Relaxed structures from a DFT study of the etch step (*O)2SiF2 + H2O(g) → (*O)SiF2(OH) + *OH (H2O breaking the Si-O back bond; once the site has reacted with 1 HF) on amorphous SiO2 with 1.4 free OH per nm²

They can include metastable forms, forms that only their symmetry keeps from distorting, and reference structures, such as a clean host or a free molecule. Many lattices were held, and may come from another functional. Learned potentials proposed many of the starting structures, and made any amorphous part.

A slab (2 F, 10 H, 58 O and 29 Si atoms), relaxed in r2SCAN+rVV10 with the first 34 atoms held:
99
Lattice="12.0481 0 0 -0.1842 12.0409 0 0 0 25" pbc="T T F"
H 6.495 8.504 6
H 1.397 2.37 6.221
H 5.891 4.253 6.189
H 11.44 11.547 6.236
O 0.269 11.59 6.618
O 0.771 2.226 6.933
O 8.161 3.645 7.092
H 10.634 4.226 7.212
Si 6.606 3.958 7.436
Si 6.571 8.685 7.449
Si 0.771 0.764 7.654
O 7.192 10.182 7.744
H 2.94 4.14 7.884
Si 9.444 3.98 8.027
O 5.941 2.668 8.148
O 7.549 7.546 8.092
O 5.076 8.57 8.086
O 2.237 0.405 8.21
O 6.488 5.182 8.481
O 9.145 0.083 8.704
O 11.695 0.874 8.784
O 9.067 5.368 8.81
O 3.884 10.753 8.875
O 9.703 2.679 8.951
Si 7.654 6.183 8.968
Si 7.948 10.878 9
Si 3.326 0.06 9.346
Si 10.2 1.178 9.301
Si 4.285 9.267 9.312
O 8.806 9.659 9.647
O 2.968 8.441 9.835
O 6.863 11.426 10.101
O 5.329 9.28 10.562
O 2.308 11.819 10.685
Si 2.924 4.275 9.361
O 2.936 5.873 9.502
O 4.484 1.154 9.655
Si 5.338 2.529 9.663
O 4.308 3.72 9.992
O 1.71 3.599 10.236
O 7.315 6.48 10.5
Si 2.84 7.03 10.599
O 6.509 2.686 10.8
O 10.338 1.053 10.883
Si 9.212 9.522 11.24
O 1.411 6.824 11.35
O 4.154 7.031 11.57
O 9.069 3.216 11.725
O 9.043 7.989 11.721
O 10.658 10.077 11.688
Si 7.082 11.549 11.68
Si 1.303 3.279 11.795
O 11.738 3.074 11.909
Si 7.721 7.079 11.93
Si 5.03 8.37 11.914
O 7.938 0.936 12.035
Si 10.372 2.22 12.003
Si 7.6 2.522 11.99
O 8.117 10.382 12.048
Si 2.065 0.26 12.192
O 2.063 1.906 12.265
O 6.46 7.905 12.529
O 0.369 11.829 12.548
O 5.789 11.54 12.64
O 1.674 4.604 12.704
H 8.641 5.158 12.656
Si 1.214 6.178 12.837
O 4.137 9.251 12.909
O 8.036 5.855 12.952
Si 11.408 10.647 13.028
O 2.905 11.614 13.263
O 10.169 1.432 13.375
O 7.204 2.984 13.486
O 11.774 6.242 13.514
O 0.291 9.429 13.567
O 2.051 7.259 13.741
Si 3.625 10.335 13.989
O 10.297 11.173 14.144
Si 9.308 0.316 14.255
O 7.739 11.395 14.34
Si 6.12 11.701 14.263
Si 1.34 8.558 14.466
H 7.639 5.805 14.59
O 6.107 1.13 14.892
O 2.527 9.563 14.926
O 4.925 10.78 14.876
Si 7.277 2.268 14.986
Si 11.428 6.663 15.068
O 9.918 7.246 15.117
O 8.699 1.479 15.275
O 7.642 5.915 15.569
O 0.397 7.844 15.586
O 11.578 5.315 15.947
O 6.952 3.315 16.136
H 7.193 4.256 16.054
Si 8.619 7.103 16.058
F 7.876 8.487 16.064
H 11.602 5.376 16.906
F 9.052 6.789 17.54
